Relaxed surfaces of MgCN2 (R-3m)

Miller indices refer to the conventional cell with roughly a = 3.3 Å, c = 14.1 Å. A slab's termination, or an adsorbate's site, needn't be the most stable one. Unless it was free, the lattice is the bulk crystal's, which may come from another functional.

A (01-12) slab (6 C, 6 Mg and 12 N atoms), relaxed in r2SCAN+rVV10:
24
Lattice="3.2485 0 0 0 5.0665 0 0 0 28.2929" pbc="T T F"
N 0 0.421 7.281
C 0 1.589 7.607
Mg 1.624 4.189 7.738
N 0 2.774 7.964
N 1.624 4.395 9.864
Mg 0 3.008 10.219
C 1.624 0.482 10.262
N 1.624 1.636 10.66
N 0 3.338 12.409
Mg 1.624 1.956 12.847
C 0 4.481 12.843
N 0 0.559 13.275
N 1.624 2.284 15.018
Mg 0 0.887 15.446
C 1.624 3.429 15.45
N 1.624 4.571 15.884
N 0 1.207 17.633
C 0 2.361 18.031
Mg 1.624 4.902 18.074
N 0 3.515 18.429
N 1.624 0.069 20.329
Mg 0 3.72 20.555
C 1.624 1.254 20.686
N 1.624 2.422 21.012
